Relaxed structures from a DFT study of N on O's site in amorphous InGaZnO4 (cooled at 3 K/ps)

They can include metastable forms and reference structures, such as a clean host or a free molecule. Learned potentials proposed many of the starting structures, and made any amorphous part.

A periodic cell (24 Ga, 24 In, 1 N, 95 O and 24 Zn atoms, charge +1), relaxed in r2SCAN:
168
Lattice="12.8569 0 0 0 12.8569 0 0 0 12.8569" pbc="T T T"
Ga 9.589 7.386 0.145
O 3.874 12.659 0.064
In 8.055 2.992 0.228
Ga 2.575 6.055 0.153
Ga 2.567 1.187 0.27
O 9.807 9.166 0.26
Zn 2.436 11.133 0.325
O 1.176 12.695 0.42
Zn 10.232 0.009 0.566
O 6.464 4.49 0.738
O 6.672 9.287 0.67
O 10.916 6.311 0.872
Zn 12.71 6.927 0.868
Zn 4.335 8.97 0.931
Ga 4.707 4.032 1.004
O 7.997 6.854 1.02
O 3.761 7.125 0.964
In 5.606 0.568 1.059
O 0.123 8.805 1.115
O 4.194 2.201 1.231
Zn 0.355 3.554 1.172
O 1.198 5.431 1.346
Zn 7.571 10.927 1.343
In 11.128 10.158 1.539
O 7.199 1.739 1.696
O 1.554 2.086 1.732
O 9.373 3.979 1.712
O 9.321 11.603 1.791
O 11.312 0.761 2.043
O 2.848 10.175 1.988
Ga 6.823 8.12 2.171
O 6.078 11.788 2.22
Zn 10.474 2.441 2.308
In 0.423 0.223 2.383
In 7.771 5.208 2.42
Ga 10.833 5.285 2.448
O 3.922 4.59 2.561
O 11.907 3.765 2.749
O 5.079 8.792 2.765
In 1.262 9.174 2.856
O 0.04 11.021 2.869
In 3.066 2.605 3.111
In 4.217 6.757 3.061
Ga 1.28 5.728 3.159
O 6.342 6.541 3.156
O 8.094 8.968 3.211
In 4.468 10.928 3.167
Ga 7.43 2.156 3.437
O 12.363 6.289 3.429
O 2.185 7.297 3.441
O 10.915 9.328 3.45
Zn 9.615 12.636 3.412
O 3.492 12.807 3.493
O 9.508 6.021 3.559
O 9.209 1.734 3.759
Zn 9.696 7.959 3.834
O 7.104 3.894 3.917
O 1.661 4.173 4.095
O 0.901 0.927 4.368
O 6.362 1.203 4.566
Ga 7.685 9.997 4.64
Zn 12.713 3.753 4.743
In 11.911 10.541 4.796
O 5.903 10.673 4.833
O 8.418 11.693 4.78
O 11.022 12.484 4.814
Zn 6.173 5.291 4.955
O 0.542 8.878 5.005
O 3.739 2.598 5.073
O 4.287 5.925 5.082
In 2.535 12.645 5.274
Zn 9.66 2.509 5.422
In 12.463 7.021 5.413
O 3.202 10.364 5.351
Ga 12.357 0.655 5.545
Zn 3.061 4.4 5.483
Zn 9.463 5.819 5.575
Ga 5.423 2.281 5.734
O 11.716 2.434 5.7
O 10.489 7.49 5.742
O 0.706 11.569 5.843
In 6.668 12.375 5.882
O 7.552 6.195 6.129
O 0.058 5.184 6.219
O 8.081 9.037 6.153
Ga 4.798 10 6.222
O 5.266 8.261 6.262
Ga 1.833 9.46 6.285
O 9.501 4.109 6.432
Zn 9.683 12.13 6.384
O 5.846 3.895 6.525
Ga 4.107 6.766 6.736
O 10.923 10.592 6.773
O 9.515 1.258 6.993
Ga 6.908 7.74 6.981
O 2.617 7.908 6.99
Zn 9.869 8.944 6.999
O 5.871 1.073 7.085
O 2.847 0.418 7.181
N 0.945 10.844 7.185
O 3.041 5.053 7.346
O 12.238 0.369 7.436
In 7.723 4.525 7.51
O 5.37 11.165 7.484
O 8.05 11.897 7.499
In 11.203 2.317 7.819
O 5.505 6.38 7.963
Zn 1.279 0.948 8.126
Zn 4.61 3.902 8.063
In 1.021 4.883 8.074
Ga 12.175 11.352 8.062
In 7.887 1.02 8.342
O 0.37 2.768 8.458
In 4.476 0.371 8.553
O 0.609 6.942 8.65
O 7.327 8.419 8.669
O 7.426 2.96 8.782
Ga 2.17 7.825 8.831
O 10.221 8.329 8.785
In 7.025 10.675 8.903
O 3.851 2.379 8.999
O 8.65 5.702 8.952
O 2.578 9.557 9.246
Ga 8.745 7.45 9.416
Zn 11.772 7.443 9.508
O 6.376 12.802 9.551
O 10.48 2.947 9.665
O 1.095 12.629 9.655
Ga 5.177 6.393 9.784
O 11.589 11.177 9.761
Ga 2.189 11.2 9.899
O 5.155 4.544 9.983
O 3.514 7.201 9.952
O 1.525 4.524 10.14
O 8.853 0.547 10.226
Zn 9.8 4.727 10.23
O 11.544 5.614 10.189
O 3.797 12.047 10.16
O 5.697 10.031 10.445
Zn 6.785 3.509 10.474
O 8.408 10.282 10.544
Zn 4.044 8.984 10.563
In 0.384 2.61 10.651
In 3.403 3.513 10.688
Ga 10.171 1.618 10.907
In 10.381 9.966 11.03
Ga 7.231 0.431 11.123
O 11.917 1.143 11.151
Ga 0.178 5.418 11.2
O 6.052 7.098 11.217
O 11.795 8.447 11.158
O 8.764 7.408 11.296
In 12.759 12.149 11.394
O 8.285 4.398 11.494
O 1.357 10.584 11.53
O 2.201 2.061 11.568
In 7.155 8.929 11.555
Ga 4.886 11.466 11.563
O 6.582 2.034 11.772
O 1.15 6.816 12.007
Zn 0.563 8.899 11.97
O 12.679 3.914 12.229
Zn 7.174 5.884 12.215
O 3.907 9.989 12.251
O 6.512 12.114 12.347
O 3.579 4.605 12.476
O 9.58 1.637 12.646
O 11.234 11.377 12.594

A periodic cell (24 Ga, 24 In, 1 N, 95 O and 24 Zn atoms, charge +1), relaxed in HSE06:
168
Lattice="12.8569 0 0 0 12.8569 0 0 0 12.8569" pbc="T T T"
Ga 9.592 7.392 0.139
O 3.876 12.68 0.074
In 8.057 2.99 0.222
Ga 2.57 6.04 0.16
Ga 2.57 1.2 0.288
O 9.845 9.163 0.261
Zn 2.445 11.159 0.336
O 1.18 12.717 0.439
Zn 10.253 0.025 0.581
O 6.469 4.492 0.729
O 6.715 9.291 0.654
O 10.914 6.311 0.866
Zn 12.71 6.923 0.865
Zn 4.29 8.964 0.924
Ga 4.718 4.037 0.99
O 8.004 6.858 1.01
O 3.752 7.118 0.956
In 5.604 0.568 1.07
O 0.123 8.8 1.126
Zn 0.346 3.556 1.185
O 4.204 2.212 1.251
O 1.197 5.428 1.355
Zn 7.584 10.929 1.352
In 11.136 10.166 1.543
O 7.189 1.748 1.692
O 9.358 3.981 1.711
O 1.567 2.097 1.752
O 9.337 11.611 1.797
O 11.337 0.785 2.038
O 2.848 10.169 1.987
Ga 6.825 8.13 2.154
O 6.077 11.784 2.205
Zn 10.469 2.447 2.333
In 0.425 0.221 2.39
In 7.758 5.217 2.402
Ga 10.811 5.284 2.43
O 3.921 4.62 2.533
O 5.081 8.798 2.739
O 11.891 3.78 2.757
In 1.262 9.183 2.854
O 0.043 11.016 2.868
In 4.218 6.771 3.049
In 3.062 2.689 3.093
O 6.333 6.552 3.126
Ga 1.275 5.749 3.16
O 8.077 8.978 3.216
In 4.486 10.911 3.161
Ga 7.431 2.17 3.429
O 12.36 6.288 3.435
O 2.189 7.312 3.416
O 10.91 9.352 3.447
Zn 9.595 12.631 3.43
O 9.496 6.037 3.529
O 3.519 12.727 3.552
O 9.204 1.738 3.764
Zn 9.692 7.976 3.816
O 7.081 3.906 3.882
O 1.657 4.201 4.099
O 0.899 0.877 4.373
O 6.395 1.214 4.581
Ga 7.671 9.994 4.651
Zn 12.701 3.783 4.761
In 11.916 10.54 4.793
O 5.896 10.671 4.842
O 8.4 11.688 4.794
O 11.02 12.475 4.816
O 3.757 2.621 5.029
Zn 6.163 5.288 4.952
O 0.536 8.859 5.006
O 4.282 5.946 5.076
In 2.522 12.595 5.288
Zn 9.673 2.488 5.446
In 12.442 7.018 5.401
O 3.189 10.334 5.393
Ga 12.35 0.651 5.539
Zn 3.071 4.409 5.483
Zn 9.422 5.831 5.538
Ga 5.42 2.276 5.723
O 11.73 2.432 5.721
O 10.481 7.485 5.715
O 0.7 11.529 5.861
In 6.655 12.373 5.888
O 7.527 6.198 6.135
O 8.075 9.029 6.149
O 0.059 5.208 6.236
Ga 4.794 10 6.234
O 5.258 8.265 6.283
Ga 1.82 9.432 6.3
O 9.456 4.122 6.378
Zn 9.674 12.116 6.387
O 5.842 3.887 6.516
Ga 4.103 6.769 6.739
O 10.916 10.585 6.766
O 9.534 1.25 7.016
Ga 6.899 7.745 6.985
O 2.61 7.895 7.019
Zn 9.87 8.927 6.987
O 5.848 1.062 7.07
O 2.851 0.405 7.176
N 0.915 10.816 7.171
O 3.033 5.04 7.343
O 12.254 0.351 7.427
In 7.728 4.521 7.494
O 5.387 11.154 7.488
O 8.037 11.91 7.502
In 11.236 2.261 7.844
O 5.483 6.379 7.969
Zn 1.287 0.923 8.133
Zn 4.619 3.907 8.067
In 1.029 4.879 8.078
Ga 12.166 11.331 8.058
In 7.891 1.022 8.342
O 0.376 2.756 8.48
In 4.475 0.38 8.553
O 0.63 6.914 8.698
O 7.332 8.421 8.664
O 7.407 2.955 8.752
O 10.222 8.275 8.752
Ga 2.176 7.817 8.858
In 7.029 10.683 8.906
O 3.864 2.378 9.009
O 8.622 5.692 8.955
O 2.557 9.553 9.273
Ga 8.741 7.441 9.41
Zn 11.77 7.43 9.519
O 6.375 12.815 9.541
O 10.459 2.928 9.641
O 1.109 12.626 9.677
Ga 5.176 6.391 9.789
O 11.586 11.182 9.758
Ga 2.197 11.199 9.928
O 5.15 4.546 9.991
O 3.529 7.215 9.968
O 1.53 4.507 10.137
O 8.841 0.558 10.225
Zn 9.801 4.718 10.212
O 11.541 5.61 10.217
O 3.81 12.041 10.153
O 5.717 10.042 10.449
Zn 6.801 3.517 10.454
O 8.423 10.262 10.531
Zn 4.059 9.008 10.55
In 0.409 2.592 10.665
In 3.406 3.512 10.685
Ga 10.169 1.618 10.901
In 10.387 9.98 11.043
Ga 7.218 0.454 11.112
O 11.918 1.141 11.12
O 11.804 8.482 11.134
Ga 0.186 5.398 11.195
O 6.077 7.1 11.199
O 8.776 7.419 11.291
In 12.753 12.151 11.387
O 8.291 4.392 11.493
In 7.163 8.927 11.543
O 2.219 2.067 11.579
O 1.354 10.602 11.554
Ga 4.894 11.477 11.564
O 6.592 2.055 11.762
O 1.14 6.794 12.018
Zn 0.551 8.913 11.989
O 12.703 3.894 12.225
Zn 7.192 5.887 12.208
O 3.918 10.007 12.246
O 6.499 12.146 12.337
O 3.579 4.598 12.472
O 9.581 1.64 12.635
O 11.244 11.383 12.597

A periodic cell (24 Ga, 24 In, 1 N, 95 O and 24 Zn atoms, net moment 1 μB), relaxed in r2SCAN:
168
Lattice="12.8569 0 0 0 12.8569 0 0 0 12.8569" pbc="T T T"
O 3.833 12.623 0.035
In 8.009 2.986 0.229
Ga 2.518 6.025 0.19
Ga 9.506 7.37 0.187
Zn 12.417 7.409 0.157
Ga 2.584 1.198 0.324
O 9.866 9.134 0.255
Zn 2.359 11.145 0.349
O 1.143 12.759 0.466
Zn 10.172 0.032 0.593
O 6.455 4.485 0.738
O 6.694 9.283 0.692
O 10.935 6.37 0.835
In 5.573 0.515 1.045
Ga 4.703 4.014 1
O 7.939 6.842 1.021
O 3.706 7.124 0.981
Zn 4.239 8.979 0.993
O 4.19 2.18 1.238
Zn 0.351 3.55 1.154
O 0.075 8.916 1.157
O 1.246 5.314 1.349
Zn 7.589 10.877 1.435
O 9.324 3.974 1.647
In 11.165 10.178 1.563
O 7.149 1.709 1.688
O 1.555 2.106 1.76
O 9.319 11.597 1.831
O 2.812 10.201 2.026
O 11.269 0.822 2.051
Ga 6.786 8.113 2.194
O 6.064 11.757 2.222
Zn 10.45 2.526 2.299
In 0.383 0.281 2.405
In 7.806 5.202 2.433
Ga 10.991 5.463 2.48
O 3.985 4.569 2.587
O 11.897 3.833 2.744
O 5.049 8.783 2.779
In 1.217 9.15 2.858
O 0.009 11.068 2.854
In 3.048 2.648 3.127
Ga 1.225 5.768 3.101
In 4.193 6.738 3.062
O 6.336 6.524 3.159
O 8.082 8.972 3.199
In 4.445 10.94 3.196
O 3.515 0.003 3.448
Ga 7.409 2.147 3.42
Zn 9.63 12.659 3.428
O 9.547 6.052 3.538
O 12.371 6.354 3.535
O 2.162 7.313 3.462
O 10.872 9.379 3.502
O 9.191 1.743 3.743
O 7.11 3.887 3.914
Zn 9.703 7.984 3.922
O 1.665 4.226 4.085
O 0.898 1.074 4.354
O 6.359 1.196 4.572
Ga 7.7 10 4.64
Zn 12.745 3.694 4.735
In 11.944 10.569 4.789
O 5.912 10.662 4.834
O 8.421 11.697 4.798
O 11.01 12.487 4.846
Zn 6.172 5.294 4.944
O 3.712 2.607 5.104
O 4.285 5.954 5.085
O 0.548 8.922 5.19
In 2.519 12.725 5.206
Zn 9.685 2.465 5.411
O 3.226 10.474 5.387
Zn 3.047 4.448 5.476
Ga 12.415 0.587 5.555
Zn 9.54 5.78 5.559
In 12.572 7.021 5.557
Ga 5.413 2.277 5.727
O 11.729 2.379 5.707
O 0.763 11.576 5.671
O 10.56 7.443 5.803
In 6.657 12.357 5.892
O 7.615 6.167 6.084
O 8.192 8.991 6.097
O 0.064 5.11 6.226
O 5.371 8.254 6.152
Ga 4.789 9.959 6.221
O 9.54 4.074 6.428
Ga 1.713 9.89 6.354
Zn 9.693 12.099 6.404
O 5.853 3.895 6.499
Ga 4.136 6.861 6.714
O 11.001 10.569 6.828
Ga 6.98 7.722 6.93
O 9.509 1.223 6.99
Zn 9.944 8.907 7.032
O 5.83 1.048 7.073
O 2.799 8.183 7.058
O 2.805 0.335 7.178
O 3.051 5.116 7.339
O 12.257 0.308 7.455
In 7.753 4.519 7.482
O 5.381 11.107 7.488
O 8.047 11.865 7.511
In 11.184 2.311 7.807
O 5.579 6.404 7.89
Zn 4.604 3.912 8.023
N 1.14 10.643 8.042
Zn 1.267 0.963 8.087
In 1.038 4.814 8.061
Ga 12.174 11.332 8.116
In 7.872 0.998 8.332
O 0.337 2.751 8.434
O 0.605 6.908 8.487
In 4.437 0.369 8.55
O 7.384 8.425 8.618
O 7.391 2.943 8.721
Ga 2.208 7.744 8.756
O 8.677 5.719 8.928
O 10.286 8.332 8.855
In 6.992 10.654 8.921
O 3.826 2.392 8.964
Ga 8.766 7.463 9.427
Zn 11.817 7.358 9.505
O 6.324 12.786 9.536
O 10.337 2.931 9.597
Ga 5.264 6.38 9.708
Ga 2.021 11.247 9.736
O 1.131 0.116 9.827
O 3.587 7.108 9.847
O 2.186 9.216 9.845
O 11.599 11.173 9.838
O 5.213 4.537 9.92
O 3.731 11.877 10.013
O 1.571 4.442 10.096
O 8.798 0.526 10.215
Zn 9.803 4.725 10.225
O 11.573 5.579 10.238
Zn 6.824 3.491 10.435
O 5.641 9.959 10.446
O 8.411 10.246 10.546
In 0.551 2.373 10.608
In 3.474 3.548 10.686
Zn 4.01 8.832 10.687
Ga 10.102 1.637 10.887
Ga 7.173 0.422 11.114
In 10.399 9.943 11.085
O 11.831 1.188 11.169
Ga 0.225 5.235 11.2
O 6.066 7.09 11.188
O 11.919 8.395 11.222
O 8.773 7.42 11.302
Zn 0.858 8.971 11.276
O 8.272 4.399 11.475
O 1.332 10.807 11.517
Ga 4.78 11.422 11.517
In 12.697 12.229 11.471
O 2.347 2.093 11.624
In 7.136 8.933 11.573
O 6.544 2.042 11.74
O 1.155 6.72 11.922
O 12.74 3.727 12.169
Zn 7.123 5.85 12.219
O 3.851 9.947 12.282
O 6.418 12.092 12.294
O 3.629 4.648 12.466
O 9.484 1.602 12.615
O 11.166 11.404 12.618

A periodic cell (24 Ga, 24 In, 1 N, 95 O and 24 Zn atoms, net moment 1 μB), relaxed in HSE06:
168
Lattice="12.8569 0 0 0 12.8569 0 0 0 12.8569" pbc="T T T"
O 3.838 12.646 0.044
Zn 12.413 7.422 0.144
In 8.011 2.982 0.219
Ga 2.51 6.002 0.194
Ga 9.508 7.378 0.18
Ga 2.588 1.212 0.338
O 9.896 9.135 0.257
Zn 2.378 11.172 0.348
O 1.149 12.773 0.479
Zn 10.198 0.047 0.608
O 6.457 4.485 0.728
O 6.749 9.283 0.674
O 10.933 6.378 0.831
Ga 4.712 4.018 0.989
O 7.946 6.843 1.012
O 3.692 7.112 0.972
Zn 4.192 8.964 0.978
In 5.575 0.519 1.051
Zn 0.341 3.544 1.166
O 0.063 8.917 1.17
O 4.194 2.191 1.259
O 1.262 5.287 1.368
Zn 7.613 10.875 1.441
O 9.297 3.964 1.645
In 11.175 10.183 1.567
O 7.141 1.718 1.683
O 1.567 2.106 1.781
O 9.343 11.606 1.837
O 11.297 0.848 2.046
O 2.819 10.195 2.015
Ga 6.793 8.12 2.174
O 6.075 11.754 2.199
Zn 10.443 2.536 2.319
In 0.385 0.275 2.41
In 7.795 5.207 2.414
Ga 10.987 5.477 2.471
O 3.983 4.6 2.562
O 5.054 8.789 2.746
O 11.88 3.851 2.753
In 1.223 9.164 2.839
O 0.025 11.062 2.861
In 3.037 2.73 3.111
Ga 1.225 5.786 3.1
O 6.329 6.534 3.129
In 4.195 6.753 3.05
O 8.066 8.981 3.208
In 4.476 10.921 3.175
Ga 7.416 2.163 3.411
O 2.161 7.333 3.431
Zn 9.616 12.653 3.448
O 9.537 6.069 3.506
O 12.37 6.354 3.533
O 10.872 9.403 3.501
O 3.551 12.772 3.507
O 9.191 1.746 3.75
O 7.089 3.9 3.883
Zn 9.701 8.003 3.898
O 1.657 4.253 4.099
O 0.902 1.017 4.358
O 6.397 1.209 4.583
Ga 7.686 9.994 4.657
Zn 12.729 3.726 4.759
In 11.954 10.562 4.792
O 5.906 10.667 4.838
O 8.408 11.689 4.814
Zn 6.162 5.297 4.938
O 11.012 12.473 4.852
O 3.738 2.639 5.054
O 4.279 5.98 5.08
O 0.53 8.896 5.214
In 2.505 12.655 5.214
Zn 9.703 2.445 5.434
O 3.208 10.437 5.437
Zn 3.062 4.459 5.477
Zn 9.49 5.797 5.52
In 12.536 7.016 5.539
Ga 12.414 0.574 5.554
Ga 5.415 2.277 5.711
O 11.748 2.371 5.731
O 0.752 11.539 5.696
O 10.539 7.443 5.775
In 6.652 12.361 5.893
O 7.582 6.176 6.093
O 8.172 8.991 6.108
O 0.058 5.137 6.246
O 5.352 8.267 6.179
Ga 4.791 9.973 6.229
O 9.49 4.089 6.367
Ga 1.703 9.843 6.379
Zn 9.689 12.085 6.411
O 5.849 3.89 6.495
Ga 4.124 6.867 6.718
O 10.999 10.563 6.834
Ga 6.959 7.727 6.945
O 9.531 1.215 7.013
Zn 9.938 8.895 7.024
O 5.816 1.045 7.055
O 2.764 8.145 7.085
O 2.817 0.343 7.161
O 3.042 5.098 7.339
O 12.274 0.292 7.455
In 7.755 4.514 7.465
O 5.404 11.108 7.488
O 8.038 11.882 7.514
In 11.22 2.245 7.834
O 5.551 6.415 7.9
Zn 4.606 3.91 8.026
Zn 1.289 0.96 8.092
In 1.043 4.808 8.067
N 1.139 10.634 8.057
Ga 12.173 11.319 8.119
In 7.879 1.002 8.331
O 0.348 2.744 8.447
In 4.441 0.378 8.54
O 0.617 6.868 8.562
O 7.385 8.427 8.623
O 7.39 2.942 8.699
Ga 2.205 7.725 8.794
O 10.282 8.281 8.827
O 8.649 5.708 8.928
In 7.001 10.664 8.921
O 3.838 2.386 8.977
Ga 8.759 7.451 9.423
Zn 11.802 7.334 9.526
O 6.325 12.802 9.521
O 10.339 2.91 9.579
Ga 5.256 6.378 9.717
Ga 2.03 11.259 9.742
O 1.14 0.117 9.831
O 11.606 11.161 9.844
O 5.199 4.537 9.924
O 3.594 7.122 9.873
O 2.184 9.219 9.852
O 3.742 11.883 10.003
O 1.566 4.42 10.099
O 8.788 0.537 10.211
Zn 9.795 4.707 10.207
O 11.556 5.569 10.281
Zn 6.828 3.497 10.415
O 5.66 9.975 10.443
O 8.424 10.235 10.538
In 0.562 2.361 10.618
In 3.468 3.541 10.683
Zn 4.018 8.865 10.67
Ga 10.102 1.633 10.882
Ga 7.161 0.445 11.099
O 11.834 1.175 11.129
In 10.399 9.959 11.104
Ga 0.22 5.21 11.205
O 6.09 7.09 11.171
O 11.917 8.412 11.217
O 8.783 7.434 11.297
Zn 0.837 9.012 11.255
O 8.271 4.391 11.47
O 1.341 10.831 11.518
Ga 4.789 11.438 11.511
In 12.698 12.231 11.467
O 2.352 2.095 11.632
In 7.141 8.933 11.556
O 6.552 2.06 11.729
O 1.135 6.682 11.943
O 12.752 3.7 12.172
Zn 7.138 5.851 12.213
O 3.869 9.97 12.276
O 6.403 12.127 12.278
O 3.628 4.637 12.46
O 9.487 1.602 12.604
O 11.181 11.41 12.623

A periodic cell (24 Ga, 24 In, 96 O and 24 Zn atoms), relaxed in r2SCAN:
168
Lattice="12.8569 0 0 0 12.8569 0 0 0 12.8569" pbc="T T T"
In 8.003 2.969 0.222
Ga 2.529 6.027 0.211
Ga 9.502 7.362 0.198
Zn 12.383 7.441 0.185
O 9.895 9.119 0.246
Ga 2.554 1.201 0.277
Zn 2.369 11.134 0.361
O 1.144 12.751 0.458
Zn 10.19 0.032 0.594
O 6.446 4.48 0.723
O 6.719 9.278 0.702
O 10.933 6.368 0.858
In 5.548 0.511 1.027
Ga 4.698 4.007 0.985
O 7.937 6.833 1.026
O 3.742 7.107 0.983
Zn 4.246 8.977 1.022
O 4.162 2.177 1.192
Zn 0.337 3.586 1.18
O 0.081 8.918 1.19
O 1.245 5.342 1.367
Zn 7.579 10.897 1.425
O 9.289 3.943 1.64
In 11.167 10.187 1.563
O 7.123 1.701 1.685
O 1.54 2.125 1.725
O 9.316 11.603 1.828
O 11.272 0.851 2.042
O 2.816 10.205 2.051
Ga 6.798 8.11 2.203
O 6.048 11.76 2.216
Zn 10.445 2.545 2.309
In 0.379 0.293 2.391
In 7.814 5.192 2.437
Ga 11.03 5.515 2.527
O 3.985 4.554 2.579
O 11.888 3.862 2.767
O 5.062 8.779 2.793
O 12.845 11.087 2.837
In 1.217 9.16 2.889
In 3.037 2.638 3.106
Ga 1.249 5.785 3.124
In 4.213 6.729 3.073
O 6.35 6.515 3.165
O 8.088 8.962 3.215
In 4.445 10.95 3.215
O 3.51 0.03 3.418
Ga 7.402 2.137 3.415
Zn 9.616 12.661 3.432
O 2.191 7.324 3.475
O 10.867 9.38 3.505
O 9.559 6.053 3.559
O 12.402 6.39 3.568
O 9.184 1.743 3.748
O 7.102 3.875 3.914
Zn 9.701 7.992 3.966
O 1.675 4.229 4.088
O 0.902 1.126 4.329
O 6.365 1.181 4.578
Ga 7.699 9.996 4.647
Zn 12.757 3.7 4.745
In 11.925 10.594 4.774
O 5.907 10.654 4.846
O 8.426 11.691 4.808
O 11.005 12.513 4.844
Zn 6.186 5.284 4.95
O 3.711 2.58 5.092
O 4.299 5.937 5.094
O 0.558 8.957 5.185
In 2.537 12.802 5.19
Zn 9.688 2.458 5.416
O 3.229 10.516 5.414
Ga 12.434 0.595 5.538
Zn 3.061 4.429 5.48
Zn 9.572 5.779 5.587
In 12.604 7.051 5.6
O 0.768 11.625 5.598
Ga 5.415 2.262 5.727
O 11.736 2.388 5.709
O 10.585 7.448 5.835
In 6.66 12.342 5.902
O 7.633 6.158 6.082
O 5.407 8.244 6.137
O 8.231 8.986 6.093
O 0.078 5.123 6.238
Ga 4.774 9.934 6.241
Ga 1.66 10.025 6.324
O 9.547 4.065 6.44
Zn 9.715 12.098 6.422
O 5.854 3.875 6.51
Ga 4.166 6.857 6.718
O 11.059 10.596 6.841
Ga 7.013 7.721 6.923
O 9.522 1.221 7.006
Zn 9.982 8.944 7.048
O 5.83 1.036 7.082
O 2.871 8.207 7.063
O 2.809 0.327 7.175
O 3.06 5.088 7.343
O 12.294 0.327 7.435
In 7.753 4.519 7.486
O 5.389 11.087 7.499
O 8.057 11.855 7.514
In 11.203 2.306 7.803
O 5.605 6.385 7.891
Zn 4.595 3.874 8.027
O 1.067 10.48 8.03
Zn 1.306 0.977 8.141
In 1.05 4.841 8.071
Ga 12.254 11.383 8.143
In 7.868 0.988 8.328
In 4.433 0.322 8.55
O 0.361 2.752 8.46
O 0.631 6.949 8.464
O 7.401 8.419 8.614
O 7.434 2.941 8.734
Ga 2.242 7.787 8.739
O 8.698 5.718 8.921
O 10.29 8.351 8.873
In 7.007 10.636 8.926
O 3.807 2.358 8.971
Ga 8.779 7.459 9.432
Zn 11.844 7.397 9.484
O 6.326 12.769 9.539
O 10.429 2.933 9.633
Ga 5.261 6.345 9.703
Ga 2.026 11.094 9.747
O 1.061 12.702 9.684
O 3.581 7.056 9.842
O 11.596 11.157 9.825
O 5.196 4.5 9.924
O 2.285 9.193 9.907
O 3.715 11.831 10.002
O 1.539 4.49 10.123
O 8.804 0.521 10.205
Zn 9.809 4.721 10.224
O 11.579 5.608 10.208
Zn 6.814 3.471 10.436
O 5.658 9.939 10.451
In 0.422 2.527 10.639
O 8.424 10.234 10.553
In 3.43 3.525 10.678
Zn 4.076 8.75 10.742
Ga 10.118 1.609 10.882
Ga 7.182 0.4 11.115
In 10.421 9.931 11.073
O 11.862 1.161 11.152
Ga 0.21 5.332 11.219
O 6.052 7.083 11.182
O 11.949 8.387 11.225
O 8.766 7.397 11.31
Zn 0.931 8.886 11.341
O 8.27 4.388 11.464
Ga 4.779 11.397 11.504
In 12.728 12.194 11.452
O 2.242 2.057 11.552
In 7.151 8.927 11.584
O 1.329 10.737 11.57
O 6.545 2.019 11.737
O 1.178 6.777 11.954
O 12.683 3.836 12.208
Zn 7.125 5.843 12.213
O 3.881 9.927 12.305
O 6.418 12.076 12.295
O 3.59 4.621 12.461
O 9.489 1.59 12.601
O 11.174 11.406 12.611
O 3.82 12.629 12.849
